Relaxed structures: amorphous SiO2/HfO2 with an oxide layer of 50% Al and 50% Pa

Each slab has the added oxide between SiO2 below and HfO2 above. Learned potentials melted, quenched and relaxed it. DFT then relaxed only its middle, for up to 12 steps.

A slab (Al4Hf24O112Pa4Si24), relaxed in r2SCAN:
168
Lattice="10.5 0 0 0 10.5 0 0 0 29" pbc="T T F"
O 9.397 2.346 5.173
O 0.727 4.237 5.207
O 8.346 4.826 5.18
O 1.41 1.772 5.643
Si 9.644 3.925 5.575
O 10.32 10.194 5.664
O 6.551 6.678 5.787
O 3.377 3.662 5.85
Si 10.37 1.303 5.959
Si 1.814 3.294 6.053
O 2.364 9.515 6.168
Si 7.235 5.285 6.296
O 6.019 4.172 6.441
O 4.699 8.564 6.392
Si 0.819 9.331 6.619
O 4.219 6.012 6.711
Si 4.443 4.417 6.834
Si 5.361 7.169 6.779
O 0.429 7.787 6.947
O 9.6 4.135 7.162
Si 3.451 9.07 7.296
O 9.992 1.498 7.54
O 1.483 3.366 7.651
O 7.773 5.666 7.806
O 2.749 7.837 8.134
O 0.869 9.965 8.119
Si 0.24 4.218 8.28
Si 1.226 7.245 8.296
O 5.928 7.349 8.306
O 4.053 10.207 8.299
O 4.112 3.984 8.359
O 0.948 5.666 8.392
Si 10.428 0.563 8.794
Si 7.018 6.397 9.065
O 9.047 10.374 9.3
O 6.443 0.557 9.36
O 3.873 1.714 9.352
Si 4.809 0.436 9.527
Si 3.693 3.223 9.687
O 10.226 3.686 9.704
O 0.696 7.897 9.687
O 8.16 7.105 9.943
O 0.657 1.283 10.055
O 6.207 5.548 10.2
Si 7.751 0.127 10.252
O 2.221 3.497 10.287
Si 0.792 2.827 10.583
O 4.743 3.563 10.842
O 4.644 0.043 11.078
O 7.425 9.27 11.074
Si 5.169 5.031 11.31
Si 0.66 7.679 11.274
O 8.301 1.203 11.358
O 3.831 5.945 11.396
Si 8.113 7.838 11.407
O 1.152 6.135 11.501
O 9.681 8.085 11.803
O 0.421 2.798 12.141
O 1.675 8.592 12.177
Si 2.495 5.734 12.311
Si 4.907 0.635 12.575
O 7.376 7.018 12.581
O 5.893 1.979 12.706
O 5.681 4.721 12.859
Pa 9.659 0.931 12.988
O 2.41 4.3 13.035
O 3.485 1.133 13.2
O 5.599 9.993 13.402
O 2.658 6.68 13.634
Si 5.834 3.245 13.691
Al 0.71 3.659 13.741
Si 2.048 8.218 13.746
O 0.851 0.475 13.84
O 8.415 10.047 13.924
O 0.07 5.24 14.065
O 5.075 7.308 14.226
O 9.67 2.691 14.306
O 3.184 9.151 14.385
O 7.134 3.666 14.523
Pa 6.761 6.416 14.612
O 4.566 3.112 14.722
O 0.749 8.121 14.661
Al 5.01 9.132 14.762
O 8.677 7.584 14.968
Pa 2.708 0.899 15.142
O 1.814 3.099 15.12
Si 8.166 9.131 15.242
Pa 3.263 4.697 15.345
Al 8.56 3.399 15.536
Hf 10.376 6.527 15.479
O 6.621 8.681 15.509
O 8.675 5.178 16.006
O 5.209 5.462 15.998
O 4.608 10.396 16.055
O 1.72 5.85 16.178
O 1.663 0.073 16.509
O 8.919 9.825 16.451
O 8.554 2.397 16.935
O 3.352 4.375 17.59
O 3.321 1.714 17.716
O 10.301 6.993 17.667
O 6.936 6.762 17.817
Hf 8.983 0.661 17.93
O 0.272 1.734 17.946
O 6.861 4.224 17.868
Hf 4.876 0.366 18.02
O 10.482 4.532 17.987
O 3.508 6.85 17.952
O 6.784 1.047 18.104
Hf 5.219 5.484 18.134
Hf 8.581 5.364 18.151
Hf 1.675 5.675 18.244
Al 1.658 0.546 18.312
O 0.348 9.893 18.746
O 3.031 9.898 18.744
O 5.385 9.124 18.906
O 8.429 9.282 19.117
Hf 6.923 2.748 19.299
Hf 10.209 8.206 19.326
Hf 3.397 2.938 19.367
Hf 10.49 3.036 19.409
Hf 6.974 8.013 19.401
Hf 3.579 8.153 19.411
O 5.103 4.045 19.552
O 8.624 4.013 19.627
O 1.788 4.221 19.677
O 1.618 7.139 19.748
O 5.027 1.542 19.831
O 8.744 1.568 19.822
O 8.665 6.737 19.832
O 1.766 1.593 19.887
O 5.218 6.764 19.88
O 3.423 2.734 21.498
O 6.923 2.736 21.499
O 10.417 2.738 21.5
O 3.422 7.986 21.51
O 6.924 7.988 21.511
O 10.416 7.989 21.512
O 3.425 0.207 21.695
O 6.926 0.207 21.698
O 10.424 0.209 21.698
O 3.425 5.46 21.701
O 6.927 5.461 21.703
O 10.425 5.462 21.706
Hf 1.675 1.323 21.981
Hf 5.176 1.322 21.981
Hf 8.674 1.325 21.984
Hf 1.675 6.575 21.995
Hf 5.177 6.574 21.995
Hf 8.675 6.578 21.998
Hf 3.425 3.985 23.084
Hf 6.926 3.985 23.086
Hf 10.425 3.986 23.087
Hf 3.425 9.241 23.09
Hf 6.925 9.24 23.093
Hf 10.424 9.242 23.094
O 1.674 2.692 23.452
O 5.175 2.691 23.453
O 8.673 2.693 23.459
O 1.679 5.133 23.518
O 5.175 5.132 23.517
O 8.677 5.134 23.519
O 1.672 7.946 23.465
O 5.174 7.945 23.467
O 8.672 7.946 23.473
O 1.676 10.388 23.512
O 5.174 10.387 23.513
O 8.675 10.389 23.515

A slab (Al4Hf24O112Pa4Si24), relaxed in r2SCAN:
168
Lattice="10.5 0 0 0 10.5 0 0 0 29" pbc="T T F"
O 9.19 0.723 5.14
O 6.332 1.3 5.12
O 3.861 0.31 5.283
O 1.359 10.039 5.366
O 3.289 8.157 5.546
O 3.444 5.372 5.699
Si 7.74 1.018 5.894
Si 2.856 9.693 5.929
Si 10.483 0.13 6.011
Si 4.929 1.329 5.973
O 4.402 2.863 6.053
Si 3.821 6.833 6.326
O 5.456 6.79 6.343
Si 3.469 4.04 6.649
O 7.414 4.981 6.612
O 1.947 3.514 6.699
O 8.003 7.577 6.709
O 7.447 10.14 6.676
O 9.841 3.925 6.847
O 0.426 1.409 6.881
O 7.867 2.301 6.88
O 9.927 9.384 6.885
Si 6.879 6.454 7.037
Si 0.567 2.962 7.273
Si 8.284 3.799 7.308
Si 8.409 9.022 7.314
O 5.157 0.792 7.507
O 3.045 9.826 7.559
O 3.082 6.84 7.804
O 3.98 4.497 8.154
O 5.314 8.679 8.327
Si 4.472 10.071 8.332
O 6.716 6.516 8.657
O 0.556 2.949 8.891
O 8.104 3.951 8.9
O 8.279 9.181 8.906
Si 3.479 5.82 8.979
Si 5.746 7.54 9.44
O 2.196 5.458 9.834
O 2.573 1.803 9.945
O 4.517 6.616 9.944
O 4.218 10.356 9.904
Si 1.15 2.428 10.275
Si 8.036 4.309 10.483
Si 7.974 9.024 10.472
O 6.58 8.2 10.648
Si 3.739 1.101 10.812
O 4.926 2.159 10.881
O 8.535 5.798 10.946
O 6.508 4.207 11.035
O 7.801 10.487 11.129
O 8.934 3.222 11.197
O 9.197 8.291 11.237
O 1.115 3.738 11.271
Si 1.655 5.304 11.339
O 0.461 1.473 11.445
O 0.51 6.405 11.517
Si 9.477 6.788 11.804
Si 5.773 3.076 11.912
O 3.162 0.731 12.32
Al 10.136 3.025 12.366
O 2.79 5.379 12.436
Si 7.051 0.444 12.487
O 6.868 2.051 12.559
O 5.641 10.233 12.647
O 1.621 8.948 12.749
O 4.799 3.636 13.047
Pa 0.851 0.154 13.37
O 0.023 4.312 13.421
O 9.263 6.925 13.408
Al 4.299 0.183 13.585
O 9.745 1.784 13.628
O 7.987 0.014 13.762
Hf 3.643 4.846 14.13
Al 2.25 8.254 14.308
O 3.694 9.262 14.442
O 1.918 1.495 14.643
O 5.101 6.047 14.626
Si 8.647 1.181 14.701
O 2.486 6.616 14.785
Si 9.139 6.659 14.998
Al 0.315 4.37 15.055
O 0.922 9.184 15.113
O 4.735 0.943 15.18
O 7.5 2.115 15.294
O 7.934 5.613 15.262
O 2.024 4.269 15.618
O 4.425 3.462 15.726
O 0.021 6.01 15.671
O 9.598 0.435 15.754
O 8.833 7.991 15.83
O 9.932 3.242 16.015
Hf 4.503 9.638 16.337
Pa 6.161 6.019 16.358
Pa 2.739 2.244 16.453
Hf 5.96 2.211 16.464
O 6.005 8.275 16.582
Hf 1.915 6.417 16.77
O 3.06 8.148 16.808
Hf 9.978 9.278 16.814
O 2.897 0.242 17.017
O 5.966 0.422 17.446
O 6.607 3.968 17.41
Si 9.745 3.059 17.565
O 4.369 6.083 17.644
O 0.753 7.781 17.684
O 8.516 2.118 18.044
O 4.254 2.222 18.017
O 0.774 2.578 18.099
O 7.221 6.416 18.229
O 8.402 9.599 18.22
O 0.691 10.268 18.17
O 9.6 4.478 18.428
O 1.94 5.269 18.486
Hf 6.614 8.77 18.47
Hf 2.321 9.051 18.484
O 4.481 9.333 18.528
Pa 7.389 4.416 19.319
Hf 4.674 0.768 19.422
Hf 8.117 0.832 19.633
Hf 4.422 6.539 19.605
Hf 0.862 1.068 19.703
Hf 0.923 4.157 19.692
O 2.715 0.167 19.798
O 6.415 10.285 19.923
O 6.513 2.437 19.981
O 5.619 4.928 19.975
O 2.78 7.705 19.999
O 2.283 2.804 20.131
O 5.951 7.696 20.078
O 9.857 2.7 20.214
O 9.754 0.047 20.276
O 0.918 1.239 21.75
O 4.414 1.24 21.752
O 7.917 1.239 21.751
O 0.918 6.49 21.755
O 4.415 6.489 21.756
O 7.913 6.491 21.755
O 0.915 3.761 21.943
O 4.416 3.762 21.948
O 7.916 3.762 21.946
O 0.915 9.011 21.946
O 4.418 9.014 21.945
O 7.914 9.011 21.949
Hf 2.665 2.643 22.236
Hf 6.165 2.644 22.236
Hf 9.665 2.643 22.235
Hf 2.666 7.894 22.239
Hf 6.164 7.892 22.241
Hf 9.665 7.893 22.24
Hf 0.916 5.227 23.334
Hf 4.415 5.228 23.337
Hf 7.916 5.227 23.335
Hf 0.916 10.478 23.332
Hf 4.417 10.478 23.333
Hf 7.916 10.477 23.334
O 2.664 1.267 23.708
O 6.166 1.262 23.703
O 9.665 1.263 23.704
O 2.665 6.518 23.711
O 6.162 6.513 23.711
O 9.666 6.514 23.709
O 2.663 4.076 23.762
O 6.167 4.072 23.765
O 9.666 4.074 23.763
O 2.667 9.328 23.761
O 6.165 9.322 23.77
O 9.666 9.324 23.766

A slab (Al4Hf24O112Pa4Si24), relaxed in r2SCAN:
168
Lattice="10.5 0 0 0 10.5 0 0 0 29" pbc="T T F"
O 3.067 4.83 5.208
O 5.625 4.54 5.328
O 4.667 7.1 5.276
O 2.52 8.545 5.403
O 5.421 1.825 5.589
O 1.335 2.779 5.617
Si 4.436 5.567 5.722
O 0.04 7.7 5.738
O 4.965 9.688 5.721
O 0.708 10.421 5.66
O 9.241 5.176 5.848
Si 4.02 8.399 6.012
O 3.071 0.876 6.109
O 7.597 3.036 6.087
Si 1.106 8.886 6.12
Si 1.522 1.25 6.223
Si 5.995 3.208 6.193
Si 2.011 4.146 6.25
Si 4.64 0.647 6.354
Si 10.241 6.297 6.516
O 1.077 5.396 6.704
Si 8.636 4.002 6.818
O 4.352 5.691 7.343
O 9.753 3.099 7.559
O 2.792 3.655 7.603
O 3.855 8.33 7.642
O 5.402 3.393 7.717
O 1.316 8.785 7.747
O 1.115 1.322 7.768
O 5.012 0.699 7.938
O 9.558 6.74 7.935
O 7.817 4.798 7.974
Si 4.153 4.334 8.202
Si 10.461 2.067 8.576
Si 2.661 8.774 8.664
Si 8.626 5.834 8.904
O 9.35 1.076 9.221
O 2.313 7.278 9.338
O 7.583 6.878 9.555
O 0.639 3.033 9.713
O 4.28 4.489 9.821
O 2.654 9.711 9.998
O 9.469 5.069 10.086
O 7.921 9.516 10.273
Si 9.218 10.496 10.41
O 0.09 9.653 10.46
Si 0.261 4.288 10.64
Si 7.522 7.988 10.703
Si 2.198 6.833 10.834
O 1.442 5.403 10.986
Si 1.522 9.569 11.18
Si 4.61 3.999 11.334
O 6.064 7.782 11.419
O 5.833 2.923 11.468
O 3.64 6.85 11.489
O 9.271 0.83 11.831
O 8.654 7.601 11.802
O 1.468 7.989 11.797
O 3.272 3.476 12.033
O 0.241 3.623 12.143
Si 5.039 6.84 12.242
O 5.315 5.217 12.285
O 1.795 0.1 12.377
O 6.828 0.921 12.851
Si 6.481 2.516 12.89
Al 1.887 3.961 12.951
O 7.909 3.269 13.284
Si 8.393 7.778 13.375
Pa 9.79 1.903 13.525
O 7.213 8.879 13.638
O 4.847 7.233 13.806
O 2.595 5.342 13.868
O 10.442 5.636 14.002
O 7.868 6.413 13.996
O 9.753 8.394 14.014
Al 2.061 0.052 14.102
O 5.417 2.709 14.093
Si 6.948 10.39 14.087
O 1.363 2.812 14.188
Pa 1.267 7.036 14.339
O 2.613 8.919 14.465
O 0.418 0.357 14.687
O 8.283 0.333 14.928
Hf 8.473 4.786 14.912
O 5.502 10.417 14.869
O 3.046 1.054 15.191
Pa 4.641 5.221 15.16
Al 4.715 1.706 15.37
O 9.445 2.835 15.397
O 6.544 4.714 15.549
Hf 4.418 8.651 15.508
Al 2.124 2.543 15.752
O 3.654 3.412 15.807
Hf 9.711 9.523 15.832
O 3.049 6.838 15.982
O 0.407 7.903 16.147
O 5.589 7.2 16.28
O 9.452 5.5 16.417
O 5.536 1.78 16.9
O 1.104 2.693 17.167
O 8.52 8.691 17.201
O 4.208 9.534 17.214
Hf 9.707 2.041 17.34
O 0.058 0.09 17.389
O 7.867 3.232 17.445
O 4.469 5.195 17.693
O 1.146 5.36 17.819
O 7.886 0.852 17.869
Si 6.759 2.054 17.85
Pa 9.833 6.868 17.943
Hf 2.755 6.569 18.037
O 7.812 5.969 18.168
Hf 5.96 6.721 18.206
O 1.449 7.988 18.5
O 4.186 7.555 19.023
O 9.797 3.02 19.073
O 6.488 8.396 19.062
O 2.838 2.839 19.244
O 6.237 2.846 19.2
Hf 1.167 3.911 19.209
Hf 4.572 9.547 19.208
Hf 8.021 9.702 19.16
Hf 8.018 4.304 19.277
Hf 0.837 9.736 19.254
Hf 4.438 3.93 19.357
O 9.641 8.355 19.457
O 6.167 0.224 19.737
O 9.742 5.423 19.742
O 2.717 10.399 19.682
O 9.707 0.339 19.818
O 2.776 5.348 19.763
O 6.116 5.332 19.798
O 0.968 4.231 21.396
O 4.465 4.229 21.398
O 7.965 4.23 21.396
O 0.967 9.481 21.394
O 4.465 9.479 21.395
O 7.967 9.48 21.393
O 0.968 1.508 21.589
O 4.467 1.507 21.59
O 7.966 1.507 21.588
O 0.967 6.757 21.59
O 4.467 6.756 21.593
O 7.968 6.756 21.589
Hf 2.716 0.394 21.879
Hf 6.216 0.394 21.878
Hf 9.717 0.394 21.878
Hf 2.716 5.643 21.881
Hf 6.217 5.643 21.881
Hf 9.717 5.643 21.88
Hf 0.968 2.979 22.979
Hf 4.467 2.979 22.98
Hf 7.967 2.979 22.979
Hf 0.967 8.23 22.979
Hf 4.468 8.229 22.98
Hf 7.968 8.229 22.977
O 2.718 1.832 23.404
O 6.217 1.833 23.404
O 9.716 1.832 23.402
O 2.714 4.274 23.356
O 6.216 4.275 23.355
O 9.717 4.272 23.352
O 2.717 7.083 23.405
O 6.218 7.084 23.403
O 9.717 7.082 23.404
O 2.715 9.524 23.353
O 6.218 9.525 23.352
O 9.715 9.523 23.35

A slab (Al4Hf24O112Pa4Si24), relaxed in r2SCAN:
168
Lattice="10.5 0 0 0 10.5 0 0 0 29" pbc="T T F"
O 4.816 9.271 5.229
O 5.303 1.534 5.356
O 7.318 10.379 5.441
O 2.946 6.941 5.453
O 1.127 8.597 5.543
O 5.71 4.229 5.657
Si 5.718 0.02 5.803
O 1.994 0.681 5.873
O 5.503 6.865 5.937
Si 4.252 7.87 5.945
O 0.053 6.23 6.02
Si 1.434 7.113 6.138
O 9.991 10.393 6.147
Si 5.011 2.874 6.238
O 3.381 3.003 6.204
O 7.854 5.862 6.155
O 0.699 2.908 6.313
O 8.59 2.023 6.43
Si 6.28 5.552 6.444
Si 1.025 9.971 6.372
Si 8.499 0.38 6.453
Si 2.096 2.129 6.629
Si 9.253 5.872 6.988
Si 9.8 2.844 7.16
O 5.594 0.103 7.426
O 3.852 8.416 7.412
O 9.397 4.352 7.526
O 5.571 2.79 7.782
O 1.685 7.072 7.758
O 1.512 9.627 7.902
O 8.112 10.235 7.896
O 6.005 5.307 8.045
O 2.183 1.842 8.233
O 9.069 6.907 8.251
Si 2.499 8.381 8.294
O 10.091 1.973 8.497
Si 6.66 10.375 8.608
Si 5.738 3.947 8.921
Si 0.989 1.688 9.316
O 6.282 9.056 9.502
O 6.547 1.014 9.75
Si 9.282 7.17 9.822
O 6.984 3.521 9.891
O 4.543 4.433 9.928
O 2.572 8.456 9.872
O 0.967 0.386 10.191
O 10.111 8.47 10.16
O 1.247 2.887 10.4
O 9.978 5.874 10.519
O 7.798 7.187 10.458
Al 1.126 9.21 10.516
O 5.199 6.964 10.727
Si 6.453 7.996 10.711
Si 6.931 2.161 10.781
Si 4.516 5.561 11.115
O 8.309 1.753 11.526
O 3.01 5.759 11.659
Si 0.807 2.927 11.922
O 5.839 2.399 11.969
O 9.967 3.811 12.098
Si 9.887 5.437 12.053
O 6.636 8.64 12.251
O 1.338 9.136 12.299
O 5.329 4.956 12.401
O 0.284 1.495 12.581
Si 9.141 1.369 12.827
O 1.947 3.611 12.834
O 8.551 5.828 12.828
Si 2.166 5.255 12.945
O 0.707 5.959 12.871
Si 5.569 3.532 13.094
O 9.012 10.281 13.216
O 6.244 0.369 13.985
Pa 0.731 9.79 14.019
O 6.84 3.733 14.107
O 8.864 2.214 14.184
O 4.465 3.026 14.179
Al 7.932 5.082 14.24
Pa 7.248 9.138 14.181
O 2.849 5.47 14.372
O 9.931 8.167 14.794
O 7.397 6.579 15.09
O 5.283 8.146 15.06
O 2.447 9.303 15.053
O 0.53 1.003 15.358
O 9.307 4.856 15.402
Pa 6.248 1.706 15.715
Hf 3.65 4.197 15.687
Al 3.95 9.034 15.826
O 7.923 0.117 15.866
Pa 9.939 2.708 15.966
O 5.094 5.352 16.022
Al 5.925 6.828 16.106
Hf 9.238 6.903 16.1
O 4.935 10.41 16.318
O 1.581 3.793 16.473
O 4.795 2.659 16.717
O 8.064 8.34 16.738
O 7.957 2.656 16.771
O 5.697 7.706 17.644
O 3.237 8.803 17.621
O 10.443 6.511 17.743
O 10.164 1.198 17.809
Hf 8.511 10.018 17.794
O 7.5 5.653 17.901
O 3.038 5.887 17.855
O 10.353 9.125 17.954
O 6.666 0.547 18.131
Hf 1.345 4.968 18.142
O 3.213 0.824 18.212
O 9.873 4.025 18.232
Hf 1.569 10.076 18.337
Hf 4.865 10.019 18.351
Si 8.498 4.782 18.81
O 1.627 3.314 19.338
Hf 3.385 7.23 19.344
Hf 6.609 7.187 19.333
O 8.293 8.494 19.349
O 5.057 3.252 19.406
Hf 6.635 2.057 19.541
Hf 10.159 2.217 19.523
Hf 10.272 7.619 19.48
Hf 3.378 2.295 19.558
O 8.104 3.454 19.669
O 1.647 8.593 19.651
O 4.965 8.6 19.771
O 1.259 0.802 19.937
O 8.569 0.881 19.895
O 1.402 6.095 19.936
O 4.966 0.795 20.015
O 8.762 5.954 19.953
O 4.992 6.062 19.97
O 3.231 1.96 21.593
O 6.727 1.957 21.594
O 10.232 1.956 21.599
O 3.233 7.21 21.6
O 6.729 7.206 21.603
O 10.228 7.206 21.603
O 3.226 4.683 21.795
O 6.727 4.682 21.794
O 10.232 4.679 21.794
O 3.227 9.934 21.798
O 6.73 9.929 21.793
O 10.228 9.93 21.79
Hf 1.478 0.546 22.079
Hf 4.98 0.544 22.081
Hf 8.478 0.545 22.08
Hf 1.479 5.795 22.087
Hf 4.978 5.796 22.088
Hf 8.481 5.796 22.085
Hf 3.228 3.207 23.18
Hf 6.727 3.209 23.178
Hf 10.229 3.21 23.181
Hf 3.228 8.46 23.184
Hf 6.73 8.458 23.185
Hf 10.229 8.462 23.182
O 1.486 1.914 23.553
O 4.98 1.914 23.552
O 8.472 1.917 23.55
O 1.477 4.354 23.613
O 4.974 4.354 23.608
O 8.48 4.356 23.605
O 1.485 7.167 23.557
O 4.979 7.163 23.562
O 8.481 7.166 23.558
O 1.474 9.607 23.607
O 4.98 9.604 23.606
O 8.48 9.607 23.606

A slab (Al4Hf24O112Pa4Si24), relaxed in r2SCAN:
168
Lattice="10.5 0 0 0 10.5 0 0 0 29" pbc="T T F"
O 3.835 1.949 5.183
O 5.42 7.312 5.182
O 7.179 9.641 5.343
O 4.566 9.791 5.265
O 4.214 4.76 5.43
O 2.009 0.063 5.617
O 2.869 7.014 5.721
O 0.617 8.298 5.674
Si 5.799 8.831 5.748
O 9.753 10.49 5.675
Si 3.579 0.453 5.826
O 0.619 5.64 5.809
Si 4.319 6.324 5.925
O 7.817 1.751 6.032
Si 3.627 3.347 6.029
Si 8.202 0.136 6.155
O 2.006 3.444 6.207
Si 0.658 9.84 6.171
O 9.778 3.491 6.317
Si 1.352 7.005 6.269
Si 0.667 4.243 6.639
Si 8.435 2.931 7.017
O 5.976 8.555 7.341
O 3.978 0.544 7.404
O 4.425 3.103 7.425
O 7.401 4.099 7.54
O 4.625 6.351 7.528
O 8.092 10.269 7.75
O 0.725 9.852 7.78
O 1.272 7.04 7.903
O 0.771 4.534 8.238
Si 4.677 1.736 8.263
O 8.822 2.155 8.384
Si 5.634 7.336 8.354
O 6.238 1.427 8.587
Si 7.788 0.97 8.798
O 9.226 5.744 8.8
Si 0.353 5.962 8.799
O 6.863 6.361 8.804
Si 7.741 5.048 8.859
Si 0.994 9.855 9.359
O 3.953 1.867 9.678
O 2.476 9.261 9.731
O 5.429 8.22 9.789
O 0.948 0.848 10.032
O 10.402 8.818 9.993
O 7.75 0.213 10.214
O 7.278 4.188 10.177
O 0.838 6.307 10.277
Al 6.647 9.516 10.851
Si 0.195 7.586 11.019
Si 4.451 1.444 11.157
O 5.108 10.434 11.223
O 3.364 6.483 11.407
Pa 3.59 8.553 11.356
Si 1.34 1.434 11.511
O 5.616 2.487 11.582
Si 6.459 3.886 11.559
O 9.324 7.016 11.623
O 0.89 2.991 11.73
O 2.969 1.273 11.851
O 5.39 5.04 11.907
O 1.278 8.177 12.071
O 7.499 8.746 12.173
Si 3.939 5.43 12.504
O 0.661 0.462 12.601
O 5.153 8.086 12.641
O 3 4.116 12.662
O 7.549 3.926 12.754
Si 8.501 7.706 12.833
Si 1.4 3.95 12.972
O 0.769 5.394 13.335
O 3.046 9.072 13.597
Hf 1.004 9.402 13.732
O 7.904 6.449 13.759
O 9.667 8.346 13.808
O 4.019 6.111 13.984
Si 7.755 4.806 14.101
O 4.378 1.365 14.283
O 1.244 2.951 14.296
O 9.214 4.376 14.703
Pa 4.676 8.015 14.659
Hf 2.755 1.952 15.25
O 6.564 4.613 15.152
O 1.358 0.299 15.331
Pa 0.006 6.328 15.252
O 5.77 9.779 15.273
O 1.099 8.245 15.546
Si 5.221 0.764 15.559
O 3.86 3.57 15.975
O 6.244 1.863 16.131
Hf 10.361 3.204 16.079
O 1.273 4.914 16.073
Al 5.668 3.549 16.203
O 3.889 7.841 16.513
O 3.892 0.706 16.589
O 9.464 1.589 16.593
O 9.23 7.194 16.558
Al 0.893 9.661 16.603
O 1.805 2.446 17.199
O 9.487 4.422 17.24
O 9.989 9.622 17.658
O 5.524 4.022 17.882
Pa 2.922 4.475 17.926
O 1.665 6.486 18.008
O 2.045 9.707 17.986
O 7.401 9.761 18.107
Hf 8.569 1.009 18.236
O 7.401 6.259 18.222
Hf 8.553 8.056 18.231
Hf 3.118 7.857 18.406
Hf 3.051 1.163 18.466
O 7.735 2.866 18.485
Al 8.294 4.606 18.556
O 4.158 6.057 18.762
O 4.912 0.785 19.063
O 3.73 2.938 19.157
O 4.809 8.34 19.371
Hf 5.931 2.766 19.51
O 9.845 0.797 19.65
Hf 5.974 6.401 19.623
O 9.943 7.991 19.625
O 9.488 5.149 19.698
Hf 0.593 9.794 19.671
Hf 6.109 9.823 19.704
Hf 0.56 6.195 19.761
O 1.966 4.702 19.893
O 2.065 0.715 20.095
O 7.152 1.071 20.119
O 6.819 4.581 20.125
O 7.237 8.03 20.093
O 1.985 8.063 20.134
O 0.739 2.788 21.78
O 5.984 2.804 21.779
O 0.743 6.291 21.782
O 5.988 6.294 21.779
O 0.736 9.797 21.775
O 5.986 9.792 21.772
O 3.263 2.798 21.979
O 8.513 2.798 21.974
O 3.266 6.295 21.975
O 8.518 6.292 21.968
O 3.263 9.797 21.967
O 8.51 9.793 21.978
Hf 2.148 1.046 22.261
Hf 7.4 1.046 22.261
Hf 2.15 4.546 22.266
Hf 7.397 4.546 22.264
Hf 2.15 8.047 22.259
Hf 7.399 8.041 22.26
Hf 4.734 2.798 23.365
Hf 9.984 2.793 23.363
Hf 4.735 6.297 23.364
Hf 9.983 6.292 23.362
Hf 4.734 9.796 23.355
Hf 9.986 9.793 23.36
O 0.777 1.041 23.734
O 6.026 1.048 23.727
O 0.777 4.542 23.736
O 6.028 4.549 23.739
O 0.777 8.048 23.728
O 6.028 8.046 23.732
O 3.587 1.044 23.786
O 8.837 1.047 23.788
O 3.586 4.549 23.796
O 8.836 4.546 23.79
O 3.587 8.05 23.786
O 8.837 8.039 23.788
